Relaxed surfaces of CaGe2O5 (P-1)

Miller indices refer to the conventional cell with roughly a = 6.9 Å, b = 5.4 Å, c = 5.5 Å, alpha = 106.8°, beta = 104.8°, gamma = 102.1°. A slab's termination, or an adsorbate's site, needn't be the most stable one. Unless it was free, the lattice is the bulk crystal's, which may come from another functional.

A (011) slab (6 Ca, 12 Ge and 30 O atoms), relaxed in r2SCAN:
48
Lattice="6.8813 0 0 0.3326 8.7884 0 0 0 23.3614" pbc="T T F"
O 1.688 0.582 7.718
O 5.428 8.247 7.713
O 0.747 6.147 8.047
O 4.126 2.485 8.16
Ca 6.32 1.328 8.449
O 6.261 3.786 8.381
O 2.84 4.887 8.383
Ca 2.984 7.342 8.512
Ge 2.678 1.596 8.688
Ge 6.254 7.095 8.66
Ge 4.492 4.175 8.827
Ge 1.052 4.515 8.829
O 4.98 5.967 9.225
O 1.509 2.782 9.357
O 3.321 0.507 9.918
O 7.095 7.985 9.951
O 4.213 3.846 10.594
O 0.708 4.975 10.573
O 6.052 1.665 10.875
O 2.911 6.912 10.98
Ca 5.106 5.859 11.631
O 1.308 0.547 11.653
Ge 4.812 2.58 11.677
Ca 1.274 2.793 11.73
Ge 1.569 6.072 11.684
O 5.073 8.105 11.708
Ge 3.356 8.72 11.681
Ge 6.797 8.72 11.681
O 3.47 1.74 12.382
O 0.329 6.987 12.487
O 5.672 3.677 12.789
O 2.167 4.806 12.768
O 6.167 0.667 13.411
O 3.059 8.145 13.443
O 4.872 5.87 14.005
O 1.401 2.685 14.136
Ge 5.328 4.137 14.533
Ge 1.888 4.477 14.534
Ge 0.126 1.557 14.702
Ge 3.702 7.056 14.673
Ca 3.397 1.31 14.85
Ca 6.942 7.324 14.912
O 3.54 3.765 14.978
O 7.001 4.866 14.981
O 2.254 6.167 15.201
O 5.634 2.505 15.314
O 0.953 0.405 15.649
O 4.692 8.07 15.643

A (011) slab with OH added as an adsorbate (6 Ca, 12 Ge, 1 H and 31 O atoms, net moment 1 μB), relaxed in r2SCAN with the first 28 atoms held:
50
Lattice="6.8813 0 0 0.3326 8.7884 0 0 0 23.3614" pbc="T T F"
O 1.688 0.582 6.468
O 5.428 8.247 6.463
O 0.747 6.147 6.797
O 4.126 2.485 6.91
O 6.261 3.786 7.131
O 2.84 4.887 7.133
Ca 6.32 1.328 7.199
Ca 2.984 7.342 7.262
Ge 2.678 1.596 7.438
Ge 6.254 7.095 7.41
Ge 4.492 4.175 7.577
Ge 1.052 4.515 7.579
O 4.98 5.967 7.975
O 1.509 2.782 8.107
O 3.321 0.507 8.668
O 7.095 7.985 8.701
O 4.213 3.846 9.344
O 0.708 4.975 9.323
O 6.052 1.665 9.625
O 2.911 6.912 9.73
O 1.308 0.547 10.403
Ge 4.812 2.58 10.427
Ca 5.106 5.859 10.381
Ge 1.569 6.072 10.434
Ge 3.356 8.72 10.431
Ge 6.797 8.72 10.431
Ca 1.274 2.793 10.48
O 5.073 8.105 10.458
O 3.459 1.706 11.082
O 0.348 7.008 11.233
O 2.238 4.796 11.453
O 5.607 3.636 11.604
O 6.153 0.622 12.146
O 3.101 8.195 12.208
O 4.86 5.909 12.649
O 1.403 2.599 12.822
Ge 1.932 4.449 13.206
Ge 0.091 1.566 13.408
Ge 3.731 7.026 13.427
Ca 3.445 1.369 13.534
Ge 5.323 4.237 13.509
O 0.231 4.853 13.5
O 3.486 3.7 13.674
Ca 6.879 7.161 13.771
O 2.294 6.156 13.933
O 5.644 2.48 14.093
O 0.913 0.342 14.329
O 4.687 8.13 14.348
O 5.266 5.131 15.118
H 4.453 4.93 15.592

A (011) slab with OH added as an adsorbate (6 Ca, 12 Ge, 1 H and 31 O atoms, net moment 1 μB), relaxed in HSE06+D4 with the first 28 atoms held:
50
Lattice="6.8813 0 0 0.3326 8.7884 0 0 0 23.3614" pbc="T T F"
O 1.688 0.582 6.468
O 5.428 8.247 6.463
O 0.747 6.147 6.797
O 4.126 2.485 6.91
O 6.261 3.786 7.131
O 2.84 4.887 7.133
Ca 6.32 1.328 7.199
Ca 2.984 7.342 7.262
Ge 2.678 1.596 7.438
Ge 6.254 7.095 7.41
Ge 4.492 4.175 7.577
Ge 1.052 4.515 7.579
O 4.98 5.967 7.975
O 1.509 2.782 8.107
O 3.321 0.507 8.668
O 7.095 7.985 8.701
O 4.213 3.846 9.344
O 0.708 4.975 9.323
O 6.052 1.665 9.625
O 2.911 6.912 9.73
O 1.308 0.547 10.403
Ge 4.812 2.58 10.427
Ca 5.106 5.859 10.381
Ge 1.569 6.072 10.434
Ge 3.356 8.72 10.431
Ge 6.797 8.72 10.431
Ca 1.274 2.793 10.48
O 5.073 8.105 10.458
O 3.473 1.711 11.089
O 0.342 6.991 11.237
O 2.23 4.785 11.449
O 5.622 3.576 11.646
O 6.166 0.588 12.193
O 3.039 8.204 12.217
O 4.853 5.897 12.642
O 1.45 2.564 12.836
Ge 1.962 4.468 13.198
Ge 0.064 1.647 13.324
Ca 3.603 1.347 13.442
Ge 3.723 7.063 13.384
Ge 5.316 4.248 13.508
O 0.248 4.811 13.481
O 3.502 3.699 13.667
Ca 6.782 7.079 13.707
O 2.304 6.156 13.91
O 5.668 2.49 14.127
O 4.7 8.108 14.334
O 0.839 0.379 14.399
O 5.312 5.12 15.109
H 4.475 5.008 15.562

A (011) slab with OH added as an adsorbate (6 Ca, 12 Ge, 1 H and 31 O atoms, net moment 1 μB), relaxed in HSE06+D4 with the first 28 atoms held:
50
Lattice="6.8813 0 0 0.3326 8.7884 0 0 0 23.3614" pbc="T T F"
O 1.688 0.582 6.468
O 5.428 8.247 6.463
O 0.747 6.147 6.797
O 4.126 2.485 6.91
O 6.261 3.786 7.131
O 2.84 4.887 7.133
Ca 6.32 1.328 7.199
Ca 2.984 7.342 7.262
Ge 2.678 1.596 7.438
Ge 6.254 7.095 7.41
Ge 4.492 4.175 7.577
Ge 1.052 4.515 7.579
O 4.98 5.967 7.975
O 1.509 2.782 8.107
O 3.321 0.507 8.668
O 7.095 7.985 8.701
O 4.213 3.846 9.344
O 0.708 4.975 9.323
O 6.052 1.665 9.625
O 2.911 6.912 9.73
O 1.308 0.547 10.403
Ge 4.812 2.58 10.427
Ca 5.106 5.859 10.381
Ge 1.569 6.072 10.434
Ge 3.356 8.72 10.431
Ge 6.797 8.72 10.431
Ca 1.274 2.793 10.48
O 5.073 8.105 10.458
O 3.471 1.712 11.086
O 0.345 6.996 11.24
O 2.25 4.786 11.444
O 5.62 3.585 11.639
O 6.144 0.632 12.167
O 3.041 8.203 12.219
O 4.855 5.896 12.645
O 1.476 2.547 12.842
Ge 1.985 4.459 13.191
Ge 0.079 1.638 13.317
Ca 3.623 1.34 13.432
O 0.266 4.792 13.448
Ge 3.722 7.06 13.377
Ge 5.333 4.235 13.489
O 3.525 3.696 13.671
Ca 6.758 7.01 13.822
O 2.32 6.139 13.927
O 5.691 2.491 14.126
O 0.823 0.344 14.383
O 4.688 8.093 14.355
O 5.386 5.128 15.095
H 4.534 5.123 15.532
